Relaxed point defects in PtC12O6N8H30 (P-1)

Each is one defect in a periodic cell, named by the atoms that it adds and removes. Nearby atoms may have rearranged, and its site needn't be the most stable one. Unless it was free, the lattice is the bulk crystal's, which may come from another functional.

Au in place of one Pt atom (AuC24H60N16O12Pt, charge +1), loosely relaxed in HSE06:
114
Lattice="6.3817 -7.5008 0.0402 -7.4164 -7.4931 -0.1855 6.4426 -0.4228 -8.9062" pbc="T T T"
H 6.681 -12.66 -8.805
H 1.177 -9.269 -8.766
H 8.067 -9.284 -8.668
H 7.246 -5.089 -8.715
H 4.338 -13.112 -8.589
N 4.462 -6.551 -8.529
H 4.861 -5.609 -8.527
O 4.437 -11.16 -8.357
N 11.35 -6.568 -8.417
O 4.989 -3.489 -8.238
H 5.253 -11.002 -7.84
H 3.098 -10.299 -7.768
H 5.834 -3.445 -7.744
H 3.614 -2.786 -7.591
O 2.372 -9.734 -7.41
H 3.191 -7.678 -7.285
C 3.723 -6.73 -7.273
H 1.624 -10.304 -7.158
N -0.285 -7.969 -7.221
H 10.084 -7.726 -7.182
C 10.609 -6.773 -7.165
O 9.274 -9.763 -7.131
N 6.702 -7.866 -7.14
H 9.881 -5.965 -7.072
H 3.007 -5.914 -7.145
N 0.128 -5.711 -7.073
H 8.494 -10.33 -7.013
N 7.094 -5.598 -6.974
O 6.785 -10.975 -6.784
H -0.186 -8.889 -6.802
H 6.814 -8.759 -6.672
O 7.319 -3.366 -6.701
H 3.876 -14.235 -6.507
C 0.19 -6.943 -6.537
C 7.16 -6.851 -6.451
H 4.425 -6.724 -6.443
C 0.507 -4.641 -6.363
C 7.443 -4.544 -6.252
H 3.766 -11.539 -5.729
H 4.291 -4.133 -5.674
H 3.855 -9.346 -5.507
H 4.266 -1.952 -5.403
N 0.536 -12.184 -5.163
C 0.731 -7.128 -5.23
C 7.732 -7.03 -5.149
N 1.021 -4.791 -5.09
H 1.683 -10.446 -4.848
H 0.824 -8.11 -4.797
H 2.214 -3.084 -4.824
H 4.873 -12.517 -4.736
C 4.031 -11.829 -4.715
H 7.868 -8.02 -4.739
H 5.417 -5.099 -4.699
C 4.556 -4.434 -4.663
C 4.279 -9.395 -4.509
C 1.134 -6.033 -4.55
C 8.11 -5.941 -4.457
C 0.858 -10.996 -4.395
H -0.004 -10.333 -4.353
C 4.716 -1.998 -4.417
H -2.46 -7.412 -4.321
H 4.588 -7.318 -4.264
C 1.385 -3.6 -4.342
H 0.541 -2.915 -4.309
H 3.196 -12.341 -4.241
H 3.727 -4.981 -4.215
N 4.393 -10.637 -3.967
C -2.324 -8.402 -3.911
N 4.878 -3.247 -3.894
C 4.68 -8.3 -3.829
H 1.147 -13.481 -3.658
H 1.561 -6.083 -3.554
H 1.13 -11.299 -3.387
H 1.662 -3.893 -3.332
C -2.033 -10.883 -2.804
C 4.901 -10.787 -2.692
H 0.983 -8.702 -2.616
C -1.751 -8.575 -2.607
C 5.22 -8.485 -2.52
H 1.532 -1.19 -2.55
O -1.91 -12.061 -2.356
H -1.41 -6.668 -2.388
H 5.594 -6.537 -2.257
O -1.377 -4.451 -2.269
N -1.684 -9.828 -2.083
N 5.279 -9.715 -1.984
H -4.471 -9.459 -1.986
H -3.087 -5.095 -2.044
H 2.401 -9.508 -1.913
C -5.201 -8.653 -1.892
H -4.677 -7.699 -1.875
N -1.296 -7.559 -1.919
O -3.868 -5.662 -1.929
H 3.783 -5.121 -1.901
C 1.683 -8.694 -1.785
H 2.213 -7.745 -1.774
N 5.692 -7.458 -1.838
O 3.034 -5.69 -1.651
H 1.793 -12.639 -1.466
H -0.425 -11.981 -1.311
H 2.309 -5.124 -1.292
H 0.156 -4.423 -1.217
O 0.42 -11.935 -0.817
O 0.972 -4.264 -0.7
H 0.549 -9.818 -0.532
N 0.947 -8.876 -0.53
H 1.07 -2.312 -0.469
N 1.472 -1.361 -0.455
H -2.659 -6.142 -0.39
H -1.837 -10.335 -0.342
H 4.231 -6.155 -0.292
H -1.273 -2.766 -0.25
Pt -0.517 -7.501 -0.077
Au 0.002 -0.005 -0.005

Au in place of one Pt atom (AuC24H60N16O12Pt, atomic moments summing to 0.9 μB), loosely relaxed in HSE06:
114
Lattice="6.3817 -7.5008 0.0402 -7.4164 -7.4931 -0.1855 6.4426 -0.4228 -8.9062" pbc="T T T"
H 1.381 -9.33 -8.886
H 6.665 -12.676 -8.776
H 8.071 -9.276 -8.65
H 7.209 -5.196 -8.716
H 4.123 -12.977 -8.55
N 4.455 -6.554 -8.541
H 4.85 -5.609 -8.541
O 4.475 -11.018 -8.344
N 11.143 -6.425 -8.32
O 5.013 -3.514 -8.273
H 5.311 -10.921 -7.845
H 5.856 -3.432 -7.782
H 3.143 -10.291 -7.654
H 3.655 -2.772 -7.623
H 3.172 -7.674 -7.304
C 3.706 -6.727 -7.292
C 3.094 -14.14 -7.217
O 2.442 -9.775 -7.188
O 9.315 -9.752 -7.155
N -0.204 -7.921 -7.195
H 2.989 -5.912 -7.173
H 1.63 -10.307 -7.125
N 6.651 -7.9 -7.119
N 0.18 -5.66 -7.057
H 2.388 -13.343 -6.973
H 8.536 -10.321 -7.025
H 9.977 -7.596 -7.036
N 7.053 -5.643 -6.946
O 6.816 -10.923 -6.785
H -0.088 -8.823 -6.747
H 6.742 -8.798 -6.654
O 7.338 -3.409 -6.698
C 0.249 -6.902 -6.517
H 4.398 -6.72 -6.454
H 3.859 -14.178 -6.443
C 7.097 -6.891 -6.417
C 0.539 -4.588 -6.358
C 7.425 -4.58 -6.238
H 3.767 -11.617 -5.741
H 4.287 -4.094 -5.684
H 3.772 -9.436 -5.516
H 4.385 -1.911 -5.459
C 0.813 -7.062 -5.207
N 0.5 -12.219 -5.14
C 7.622 -7.061 -5.093
N 1.046 -4.721 -5.08
H 1.699 -10.519 -4.856
H 4.888 -12.577 -4.752
H 0.935 -8.044 -4.777
H 2.205 -2.989 -4.8
C 4.033 -11.905 -4.727
H 7.712 -8.045 -4.66
H 5.388 -5.085 -4.705
C 4.55 -4.392 -4.672
C -2.606 -9.453 -4.648
C 4.219 -9.468 -4.528
C 1.191 -5.962 -4.533
C 0.863 -11.036 -4.386
H -2.302 -7.379 -4.397
C 8.018 -5.973 -4.407
H 3.202 -12.437 -4.265
H 0.025 -10.344 -4.347
H 4.472 -7.387 -4.283
C 1.38 -3.525 -4.332
H 0.523 -2.855 -4.299
H 3.711 -4.906 -4.206
N 4.364 -10.707 -3.98
C -2.213 -8.363 -3.965
C 4.595 -8.368 -3.853
N 4.912 -3.207 -3.918
H 1.026 -13.516 -3.596
H 1.639 -5.994 -3.546
H 1.133 -11.334 -3.376
H 1.654 -3.814 -3.321
C -2.013 -10.846 -2.819
C 4.869 -10.84 -2.701
H 1.012 -8.703 -2.603
C -1.687 -8.537 -2.641
H 1.546 -1.25 -2.616
C 5.156 -8.529 -2.542
O -1.925 -12.017 -2.359
H -1.334 -6.628 -2.403
H 5.493 -6.608 -2.313
O -1.408 -4.505 -2.272
N -1.642 -9.784 -2.11
H 3.019 -2.084 -2.087
N 5.228 -9.77 -2
H -4.571 -7.83 -2.026
H -3.127 -5.105 -2.031
H 2.422 -9.51 -1.884
N -1.243 -7.526 -1.94
N 5.609 -7.509 -1.864
O -3.906 -5.673 -1.9
O 2.97 -5.648 -1.871
H 3.782 -5.117 -1.934
C 1.704 -8.696 -1.764
H 2.236 -7.748 -1.751
C 2.312 -1.286 -1.843
H 1.755 -12.653 -1.432
H 2.268 -5.133 -1.405
H -0.446 -11.995 -1.275
H 0.1 -4.506 -1.212
O 0.396 -11.913 -0.781
N -5.735 -9 -0.739
O 0.936 -4.408 -0.713
H 0.561 -9.818 -0.516
N 0.955 -8.872 -0.515
H 1.286 -2.449 -0.507
H -2.661 -6.149 -0.406
H -1.798 -10.23 -0.341
H -1.257 -2.752 -0.279
H 4.029 -6.094 -0.174
Pt -0.517 -7.502 -0.076
Au 0 -0.007 -0.006

Ir in place of one Pt atom (C24H60IrN16O12Pt, atomic moments summing to 0.9 μB), loosely relaxed in r2SCAN+rVV10:
114
Lattice="6.3817 -7.5008 0.0402 -7.4164 -7.4931 -0.1855 6.4426 -0.4228 -8.9062" pbc="T T T"
Pt 5.933 -7.916 -8.972
H 6.686 -12.652 -8.796
H 1.171 -9.34 -8.789
H 8.077 -9.281 -8.653
H 7.212 -5.196 -8.701
N 3.959 -13.974 -8.602
H 4.349 -13.022 -8.61
N 4.46 -6.534 -8.541
H 4.857 -5.583 -8.545
O 4.463 -11.018 -8.358
O 4.988 -3.595 -8.28
H 5.291 -10.888 -7.845
H 5.809 -3.439 -7.76
H 3.123 -10.281 -7.678
H 3.645 -2.798 -7.632
C 3.206 -14.137 -7.339
N -0.186 -7.881 -7.271
H 3.167 -7.642 -7.285
C 3.711 -6.697 -7.277
H 2.495 -13.312 -7.211
O 2.413 -9.775 -7.202
O 9.312 -9.763 -7.159
H 10.08 -7.591 -7.166
H 3 -5.869 -7.162
H 1.616 -10.333 -7.115
N 6.665 -7.909 -7.114
H 8.525 -10.324 -7.02
N 0.133 -5.597 -7.049
N 7.053 -5.633 -6.946
H -0.007 -8.781 -6.822
O 6.773 -10.855 -6.735
H 6.767 -8.812 -6.652
O 7.319 -3.392 -6.689
H 3.908 -14.14 -6.504
C 0.225 -6.852 -6.536
C 7.117 -6.891 -6.415
H 4.412 -6.688 -6.442
C 0.498 -4.535 -6.331
C 7.418 -4.57 -6.23
H 3.744 -11.61 -5.78
H 4.305 -4.104 -5.713
H 3.821 -9.423 -5.536
H 4.366 -1.911 -5.478
C 0.768 -7.036 -5.223
N 0.504 -12.206 -5.124
C 7.653 -7.059 -5.09
N 1.022 -4.691 -5.048
H 4.861 -12.608 -4.806
C 4.019 -11.916 -4.77
H 1.7 -10.495 -4.823
H 0.875 -8.03 -4.807
H 2.231 -2.988 -4.765
C -2.628 -9.449 -4.663
H 7.755 -8.048 -4.662
H 5.402 -5.093 -4.712
C 4.557 -4.404 -4.695
C 4.26 -9.472 -4.542
C 1.153 -5.946 -4.517
C 0.854 -11.013 -4.362
H -2.342 -7.368 -4.396
C 8.04 -5.968 -4.394
H 3.183 -12.431 -4.291
H 0.009 -10.323 -4.347
H 4.539 -7.388 -4.255
C 1.394 -3.503 -4.288
H 0.552 -2.81 -4.255
H 3.712 -4.922 -4.234
N 4.393 -10.729 -4.011
C -2.242 -8.357 -3.968
N 4.907 -3.211 -3.932
C 4.646 -8.381 -3.839
H 1.046 -13.506 -3.578
H 1.591 -5.995 -3.522
H 1.105 -11.312 -3.344
H 1.666 -3.809 -3.278
C -2.006 -10.848 -2.826
C 4.916 -10.882 -2.728
H 1 -8.734 -2.615
C -1.706 -8.53 -2.645
H 1.509 -1.267 -2.558
C 5.189 -8.566 -2.526
O -1.906 -12.027 -2.368
H -1.355 -6.609 -2.403
O -1.357 -4.563 -2.325
H 5.421 -6.637 -2.24
N -1.641 -9.785 -2.11
N 5.284 -9.82 -2.01
H -3.111 -5.092 -2.036
H 2.413 -9.55 -1.894
H -4.657 -7.829 -1.892
N -1.253 -7.513 -1.942
O -3.897 -5.653 -1.897
O 3 -5.646 -1.858
H 3.797 -5.087 -1.944
H 2.916 -2.108 -1.855
C 1.701 -8.723 -1.78
H 2.244 -7.777 -1.774
N 5.6 -7.537 -1.79
C 2.21 -1.279 -1.722
H 1.769 -12.618 -1.425
H 2.29 -5.141 -1.38
H -0.395 -11.981 -1.298
H 0.123 -4.531 -1.214
O 0.425 -11.824 -0.778
O 0.951 -4.403 -0.701
H 0.556 -9.835 -0.51
N 0.953 -8.884 -0.517
H 1.066 -2.396 -0.454
N 1.458 -1.445 -0.46
H -1.799 -10.223 -0.357
H -2.665 -6.137 -0.405
H 4.245 -6.081 -0.272
H -1.272 -2.767 -0.261
Ir -7.404 -7.489 -0.197

Ir in place of one Pt atom (C48H120IrN32O24Pt3, charge +1), relaxed in r2SCAN+rVV10:
228
Lattice="6.96 7.0741 -8.8336 5.9253 -7.9197 -8.9788 -6.8381 7.0818 -9.0593" pbc="T T T"
H 4.518 7.485 -24.291
H 3.922 4.744 -23.418
C 4.366 4.697 -22.426
C 7.876 3.151 -22.136
H 7.035 3.847 -22.13
H 4.618 6.783 -22.137
H 3.803 9.241 -22.113
N 4.512 3.442 -21.894
C 4.749 5.79 -21.725
H 8.114 2.853 -21.114
C 5.031 3.291 -20.608
C 5.31 5.61 -20.415
O 5.144 2.11 -20.158
H 3.413 1.553 -19.901
N 5.395 4.356 -19.89
H 10.295 1.584 -19.769
H 2.539 4.62 -19.791
H 3.942 9.076 -19.816
O 2.627 0.992 -19.749
C 1.826 5.444 -19.673
H 2.365 6.392 -19.661
N 5.758 6.633 -19.709
O 3.159 8.507 -19.689
O 9.547 0.98 -19.596
H 1.913 1.539 -19.334
H 8.802 1.495 -19.185
H 2.44 9.025 -19.243
H 6.632 2.15 -19.074
O 0.55 2.329 -18.693
O 7.46 2.277 -18.557
O 1.073 9.761 -18.585
H 0.681 4.323 -18.41
N 1.075 5.274 -18.409
H 1.151 11.741 -18.394
H 3.845 0.533 -18.254
H 7.56 4.306 -18.299
H 4.366 8.036 -18.183
H 10.768 0.63 -18.1
H 5.219 3.896 -18.137
H 0.358 1.932 -17.811
H 7.271 1.904 -17.655
H 0.895 9.394 -17.675
H 1.754 5.302 -17.638
N 4.529 0.555 -17.485
H 4.93 1.503 -17.491
N 5.045 8.052 -17.41
N 11.454 0.617 -17.332
O 5.036 3.519 -17.235
H -1.05 3.718 -16.831
H 5.865 3.645 -16.719
H -0.517 11.124 -16.717
H 3.709 4.274 -16.559
N -0.128 -0.817 -16.271
H 3.24 -0.554 -16.23
C 3.782 0.392 -16.221
H 3.745 6.937 -16.168
C 4.288 7.883 -16.151
N 6.735 -0.821 -16.069
H 10.135 -0.526 -16.131
C 10.678 0.42 -16.086
H 3.073 1.221 -16.104
O 3.006 4.787 -16.076
N 0.359 6.69 -16.109
H 9.964 1.243 -15.961
N 0.165 1.463 -15.993
H 2.208 4.235 -15.988
H 3.575 8.709 -16.037
N 7.092 1.455 -15.89
N 0.731 8.965 -15.931
H 0.091 -1.723 -15.842
O 0.44 3.705 -15.695
O 0.973 11.211 -15.661
H 6.846 -1.725 -15.609
O 7.327 3.702 -15.618
H 0.462 5.79 -15.642
C 0.262 0.224 -15.487
H 7.378 5.768 -15.547
C 7.176 0.199 -15.362
H 4.484 0.398 -15.387
C 0.802 7.709 -15.401
H -1.914 7.881 -15.425
C 0.537 2.527 -15.263
H 4.984 7.889 -15.312
C 7.454 2.519 -15.173
C 1.088 10.029 -15.209
H -2.544 2.968 -14.759
H 4.366 3.013 -14.68
H -2.013 10.466 -14.696
H 3.903 -2.345 -14.495
H -2.508 5.164 -14.515
H 4.439 5.21 -14.412
C 0.784 0.003 -14.186
C 1.34 7.532 -14.08
C 7.727 0.023 -14.046
N 1.059 2.339 -13.977
N 7.98 2.371 -13.889
N 1.597 9.88 -13.921
H 1.772 -3.413 -13.753
H 0.88 -0.997 -13.784
H 8.665 -3.423 -13.653
H -1.471 1.963 -13.741
H 5.462 2.012 -13.678
C -2.301 2.671 -13.738
C 4.621 2.706 -13.666
H 2.269 4.034 -13.684
H 1.436 6.542 -13.653
H -0.925 9.473 -13.686
C -1.767 10.168 -13.677
H 7.837 -0.967 -13.624
C 4.325 -2.39 -13.493
C 1.176 1.088 -13.458
C -2.069 5.118 -13.521
C 8.115 1.115 -13.35
C 4.871 5.145 -13.415
C 1.723 8.624 -13.38
C 7.814 -3.935 -13.196
H 6.973 -3.241 -13.187
H 4.612 -0.308 -13.221
H 3.778 2.199 -13.19
C 1.427 3.527 -13.207
H 0.586 4.221 -13.195
H -1.791 7.201 -13.248
H -2.618 9.655 -13.22
C 8.347 3.563 -13.134
H 7.516 4.27 -13.13
H 5.168 7.23 -13.091
H 4.275 9.646 -13.119
N 4.45 -3.646 -12.953
N -1.934 3.862 -12.982
N 4.988 3.894 -12.896
C 4.708 -1.298 -12.794
C -1.68 6.21 -12.825
C 5.264 6.23 -12.688
H 1.609 1.023 -12.462
H 8.553 1.07 -12.356
H 2.144 8.578 -12.379
H 8.06 -4.234 -12.177
H 1.681 3.22 -12.193
H 8.589 3.266 -12.112
C 4.961 -3.794 -11.665
C -1.408 3.714 -11.699
H 1.063 -1.656 -11.561
C 5.51 3.707 -11.611
C 5.246 -1.475 -11.473
H 1.565 5.836 -11.487
C -1.129 6.034 -11.51
H 7.961 -1.646 -11.446
C 5.786 6.009 -11.387
H -1.333 0.465 -11.325
O -1.282 2.531 -11.252
H -0.798 7.958 -11.263
O 5.076 -4.976 -11.213
H 5.586 0.443 -11.232
O 5.608 2.529 -11.178
N -1.046 4.778 -10.981
H 5.96 7.955 -11.033
N 5.318 -2.73 -10.943
H 3.84 1.996 -10.886
N 5.882 4.77 -10.88
H -3.918 4.989 -10.912
H 2.472 -2.475 -10.836
N 5.689 -0.456 -10.764
O 3.041 1.445 -10.799
H 2.976 5.012 -10.769
C -4.632 5.812 -10.785
N -0.687 7.054 -10.803
C 1.759 -1.649 -10.721
H 2.301 -0.703 -10.704
C 2.266 5.842 -10.652
H -4.089 6.757 -10.74
H 2.809 6.788 -10.643
N 6.176 7.05 -10.603
H 2.339 1.958 -10.316
H 6.564 -4.889 -10.158
H 0.183 2.588 -10.153
H 7.095 2.516 -10.042
O 1.012 2.715 -9.638
N 1.001 -1.819 -9.463
N -5.408 5.616 -9.539
H 1.118 4.729 -9.382
N 1.519 5.678 -9.388
H 5.15 -3.162 -9.198
H 4.294 0.932 -9.236
H -1.223 4.33 -9.218
H 5.689 4.301 -9.064
Pt -0.456 -0.42 -9.02
Pt 6.443 -0.424 -8.907
Pt 0.062 7.077 -8.947
H -4.72 5.601 -8.772
Ir 6.959 7.072 -8.834
H 1.68 -1.802 -8.689
H 0.829 2.337 -8.736
H -1.513 1.926 -8.573
H 2.202 5.701 -8.618
H 4.895 -5.509 -8.477
N 4.972 0.96 -8.464
H 5.366 1.912 -8.464
O 4.972 -3.528 -8.289
O -1.411 3.957 -8.315
O 5.497 3.904 -8.181
H -0.584 4.083 -7.798
H -2.753 4.737 -7.687
H 3.605 -2.791 -7.629
H 4.134 4.694 -7.539
O -3.498 5.252 -7.275
O 2.887 -2.272 -7.182
N 0.288 -0.4 -7.164
H 3.684 -0.158 -7.211
C 4.223 0.79 -7.2
H 2.104 -2.841 -7.055
H 3.508 1.614 -7.082
H -4.246 4.648 -7.103
O 3.42 5.24 -7.123
N 0.65 1.877 -6.983
H 2.635 4.679 -6.972
O 0.903 4.123 -6.714
C 0.735 0.623 -6.457
C 1.015 2.942 -6.264
H -2.067 3.38 -5.758
C 1.296 0.443 -5.147
N 1.534 2.791 -4.978
H 2.242 -3.007 -4.758
H 1.427 -0.55 -4.735
H -0.989 2.386 -4.742
C -1.829 3.082 -4.736
C 1.68 1.536 -4.447
H 2.124 1.488 -3.454
H 1.527 -1.253 -2.579
